Relaxed structures from a DFT study of Ge on Si's site next to a vacancy of Si in Si3N4 (P63/m)

They can include metastable forms and reference structures, such as a clean host or a free molecule. Learned potentials proposed many of the starting structures, and made any amorphous part.

A periodic cell (GeN96Si70, charge -1, net moment 1 μB), relaxed in r2SCAN:
167
Lattice="0 -13.173 0 11.4081 -6.5865 0 -3.8027 6.5865 11.6245" pbc="T T T"
Si 11.162 -17.082 0.743
N 8.629 -15.333 0.735
Si 5.4 -14.712 0.719
N 5.176 -12.998 0.694
N 1.339 -11.206 0.723
N 8.974 -11.167 0.715
Si 7.371 -10.484 0.736
N 4.834 -8.776 0.728
Si 1.604 -8.112 0.742
Si 9.215 -8.102 0.728
N 1.415 -6.387 0.727
N 9.039 -6.383 0.715
N 5.188 -4.568 0.714
Si 3.605 -3.913 0.723
N 1.069 -2.201 0.691
N 3.807 -2.196 0.724
Si 2.439 -1.153 0.711
Si 10.018 -14.294 0.757
N -0.008 -8.767 0.765
N 7.621 -8.78 0.78
Si 6.232 -7.697 0.795
Si 5.105 -12.066 2.144
N 3.74 -11.012 2.147
N 6.453 -11.011 2.091
N 10.17 -8.471 2.134
N 6.281 -6.734 2.111
N 10.352 -17.605 2.194
Si 7.823 -15.844 2.187
N 6.246 -15.119 2.177
N 2.371 -13.389 2.174
N 9.962 -13.304 2.206
Si 2.162 -11.666 2.178
Si 9.811 -11.555 2.169
Si 4.043 -9.296 2.177
N 2.463 -8.55 2.199
Si 8.923 -5.476 2.188
Si 1.396 -5.433 2.176
Si 6.023 -5.121 2.171
N 0.03 -4.382 2.152
N 2.795 -4.416 2.176
N 7.609 -4.369 2.199
Si 0.284 -2.675 2.155
N 8.637 -15.32 3.632
Si 5.4 -14.698 3.628
Si 10.024 -14.282 3.635
N 5.158 -12.98 3.633
N 1.332 -11.213 3.635
N 9.05 -10.903 3.632
Si -0.246 -10.489 3.63
Ge 6.561 -9.993 3.623
N 8.32 -9.6 3.639
N 4.95 -9.026 3.642
N -0.008 -8.762 3.636
Si 9.36 -8.185 3.631
Si 1.602 -8.107 3.634
N 8.963 -6.483 3.649
N 1.405 -6.382 3.63
N 5.198 -4.566 3.619
Si 3.613 -3.916 3.624
N 1.069 -2.21 3.631
N 3.811 -2.197 3.631
Si 2.439 -1.159 3.63
Si 5.104 -12.067 5.117
Si 2.16 -11.671 5.092
N 3.739 -11.017 5.13
Si 4.039 -9.306 5.096
N 2.467 -8.549 5.072
N -1.447 -6.717 5.067
Si 8.972 -5.464 5.08
Si 1.395 -5.435 5.083
Si -1.596 -4.968 5.093
Si 6.026 -5.028 5.057
N 0.03 -4.383 5.109
N 2.796 -4.419 5.079
N 7.628 -4.381 5.066
Si 0.287 -2.677 5.106
Si 7.833 -2.667 5.074
N 6.244 -1.966 5.085
N -1.235 -1.885 5.133
N 2.373 -0.221 5.089
N -1.039 2.166 5.083
N 6.449 -11.007 5.165
N 6.085 -6.699 5.25
N 7.613 -8.762 6.446
N 8.633 -15.336 6.53
N 1.343 -11.209 6.55
N 8.972 -11.157 6.546
Si -0.233 -10.488 6.535
Si 7.367 -10.489 6.513
N -0.003 -8.763 6.508
Si 1.607 -8.109 6.528
Si 9.226 -8.095 6.533
Si -1.386 -7.705 6.518
N 1.415 -6.386 6.533
N 5.186 -4.598 6.537
Si 3.59 -3.918 6.534
N 3.815 -2.206 6.534
Si 5.404 -1.54 6.543
N 5.186 -13 6.567
N 4.825 -8.786 6.563
Si 6.214 -7.74 6.559
N 9.017 -6.379 6.551
N 1.072 -2.208 6.571
Si 2.442 -1.159 6.551
Si 5.187 -12.019 8
N 3.799 -10.986 8.004
N 6.59 -10.99 7.994
Si 4.014 -9.271 8.007
N 2.427 -8.563 7.989
N -1.418 -6.778 7.982
N 6.191 -6.807 8.035
Si 1.381 -5.435 7.986
Si -1.6 -5.052 7.993
Si 6.02 -5.084 7.986
N -0.003 -4.395 7.99
N 2.789 -4.422 7.987
N 7.608 -4.393 7.982
Si 0.22 -2.68 8.002
Si 7.825 -2.677 7.982
N -1.371 -1.971 7.997
N 6.24 -1.979 7.994
N 2.396 -0.209 7.994
Si -2.42 1.158 7.996
Si 2.203 1.514 7.998
N -1.029 2.193 7.995
Si 7.39 -10.495 9.448
N 0 -8.777 9.437
N 7.607 -8.779 9.443
Si 1.595 -8.107 9.442
Si -1.38 -7.735 9.435
N 1.407 -6.383 9.435
N -2.432 -4.611 9.448
N 5.184 -4.617 9.437
Si 3.598 -3.917 9.441
N 1.02 -2.185 9.45
N 3.808 -2.2 9.444
Si 5.4 -1.522 9.447
N -2.385 0.205 9.447
N 5.229 0.205 9.449
N 1.374 1.968 9.447
Si -0.206 2.675 9.447
N -2.778 4.411 9.431
N 4.821 -8.771 9.461
Si 6.218 -7.745 9.474
Si -2.207 -1.52 9.451
Si 2.421 -1.158 9.455
Si 5.182 -12.019 10.903
N 3.802 -10.983 10.907
N 6.573 -10.976 10.898
Si 4.016 -9.271 10.912
N 2.437 -8.556 10.89
N -1.412 -6.784 10.887
N 6.194 -6.783 10.918
Si 1.38 -5.431 10.889
Si -1.598 -5.059 10.902
Si 6.01 -5.056 10.896
N -0.004 -4.391 10.894
N 2.79 -4.419 10.886
N 7.608 -4.394 10.89
Si 0.223 -2.672 10.912
Si 7.827 -2.678 10.885
N -1.377 -1.978 10.906
N 6.242 -1.973 10.893
N 2.389 -0.22 10.884
Si -2.416 1.154 10.9
Si 2.208 1.499 10.914
N -1.018 2.176 10.896

A periodic cell (GeN96Si70, charge -2), relaxed in r2SCAN:
167
Lattice="0 -13.173 0 11.4081 -6.5865 0 -3.8027 6.5865 11.6245" pbc="T T T"
Si 11.161 -17.079 0.743
N 8.628 -15.335 0.735
Si 5.402 -14.712 0.72
N 5.18 -12.996 0.696
N 1.338 -11.207 0.721
N 8.973 -11.172 0.716
Si 7.372 -10.484 0.737
N 4.834 -8.778 0.722
Si 1.604 -8.111 0.741
Si 9.216 -8.103 0.727
N 1.419 -6.386 0.729
N 9.049 -6.384 0.712
N 5.189 -4.569 0.719
Si 3.61 -3.914 0.727
N 1.068 -2.201 0.691
N 3.808 -2.194 0.724
Si 2.439 -1.154 0.712
Si 10.016 -14.295 0.754
N -0.007 -8.765 0.767
N 7.625 -8.783 0.76
Si 6.235 -7.697 0.778
Si 5.106 -12.059 2.146
N 3.737 -11.013 2.141
N 6.45 -10.999 2.095
N 10.166 -8.479 2.133
N 6.302 -6.743 2.081
N 10.351 -17.598 2.189
Si 7.822 -15.852 2.189
N 6.246 -15.118 2.178
N 2.37 -13.391 2.174
N 9.962 -13.306 2.206
Si 2.159 -11.667 2.179
Si 9.81 -11.556 2.17
Si 4.042 -9.295 2.173
N 2.46 -8.551 2.198
Si 8.925 -5.478 2.189
Si 1.401 -5.431 2.178
Si 6.025 -5.143 2.184
N 0.03 -4.384 2.154
N 2.797 -4.412 2.18
N 7.609 -4.373 2.198
Si 0.281 -2.676 2.156
N 8.632 -15.32 3.633
Si 5.401 -14.696 3.631
Si 10.019 -14.287 3.635
N 5.156 -12.975 3.632
N 1.327 -11.213 3.634
N 9.047 -10.902 3.632
Si -0.258 -10.494 3.636
Ge 6.556 -9.968 3.632
N 8.318 -9.598 3.634
N 4.937 -9.024 3.636
N -0.011 -8.764 3.637
Si 9.354 -8.178 3.634
Si 1.598 -8.109 3.634
N 9.002 -6.476 3.636
N 1.407 -6.381 3.632
N 5.197 -4.606 3.634
Si 3.632 -3.931 3.632
N 1.066 -2.208 3.631
N 3.815 -2.203 3.63
Si 2.442 -1.165 3.63
Si 5.106 -12.06 5.119
Si 2.159 -11.668 5.09
N 3.737 -11.013 5.127
Si 4.043 -9.296 5.1
N 2.461 -8.55 5.071
N -1.446 -6.719 5.066
Si 8.926 -5.478 5.084
Si 1.4 -5.431 5.085
Si 6.026 -5.143 5.084
Si -1.599 -4.969 5.094
N 0.029 -4.384 5.108
N 2.797 -4.414 5.084
N 7.611 -4.373 5.072
Si 0.28 -2.676 5.106
Si 7.823 -2.679 5.076
N -1.243 -1.893 5.136
N 6.247 -1.945 5.084
N 2.37 -0.219 5.084
N -1.057 2.163 5.083
N 6.45 -10.999 5.168
N 6.302 -6.743 5.192
N 8.63 -15.332 6.53
N 1.34 -11.207 6.547
N 8.969 -11.173 6.548
Si -0.244 -10.493 6.529
Si 7.368 -10.482 6.526
N -0.006 -8.764 6.509
N 7.624 -8.782 6.508
Si 1.605 -8.111 6.527
Si 9.215 -8.103 6.542
Si -1.39 -7.708 6.517
Si 6.235 -7.697 6.495
N 1.415 -6.387 6.534
N 5.192 -4.568 6.549
Si 3.611 -3.916 6.537
N 3.809 -2.197 6.533
Si 5.402 -1.54 6.542
Si 2.438 -1.156 6.545
N 5.182 -12.997 6.567
N 4.834 -8.778 6.553
N 9.051 -6.383 6.562
N 1.068 -2.205 6.569
Si 5.183 -12.019 8
N 3.798 -10.981 8.003
N 6.589 -11.001 8.002
Si 4.027 -9.263 7.992
N 2.43 -8.563 7.987
N -1.414 -6.781 7.984
N 6.191 -6.807 8.031
Si 1.386 -5.432 7.985
Si -1.6 -5.055 7.992
Si 6.015 -5.089 7.972
N -0.002 -4.397 7.99
N 2.787 -4.416 7.988
N 7.611 -4.395 7.99
Si 0.219 -2.682 8.001
Si 7.824 -2.681 7.979
N -1.365 -1.976 8.005
N 6.245 -1.968 7.994
N 2.391 -0.205 7.987
Si -2.418 1.155 7.995
Si 2.203 1.52 7.996
N -1.029 2.199 8
Si 7.389 -10.493 9.45
N 0.004 -8.776 9.44
Si 1.599 -8.107 9.44
Si -1.379 -7.737 9.434
N 1.41 -6.383 9.435
N -2.433 -4.613 9.448
N 5.187 -4.615 9.439
Si 3.602 -3.919 9.439
N 1.024 -2.19 9.447
N 3.809 -2.2 9.437
Si 5.401 -1.522 9.444
Si 2.422 -1.158 9.444
N 1.375 1.971 9.449
Si -0.205 2.676 9.448
N -2.776 4.41 9.432
N 4.823 -8.773 9.458
N 7.608 -8.779 9.46
Si 6.219 -7.74 9.459
Si -2.207 -1.522 9.452
N -2.378 0.205 9.452
N 5.222 0.204 9.45
Si 5.182 -12.02 10.904
N 3.802 -10.984 10.907
N 6.573 -10.976 10.899
Si 4.019 -9.272 10.908
N 2.439 -8.554 10.89
N -1.412 -6.786 10.888
N 6.194 -6.785 10.917
Si 1.382 -5.431 10.889
Si -1.599 -5.06 10.902
Si 6.01 -5.06 10.893
N -0.004 -4.394 10.89
N 2.791 -4.421 10.886
N 7.609 -4.395 10.894
Si 0.224 -2.674 10.909
Si 7.827 -2.68 10.884
N -1.375 -1.98 10.908
N 6.245 -1.973 10.89
N 2.386 -0.221 10.867
Si -2.414 1.154 10.901
Si 2.207 1.497 10.918
N -1.017 2.179 10.898
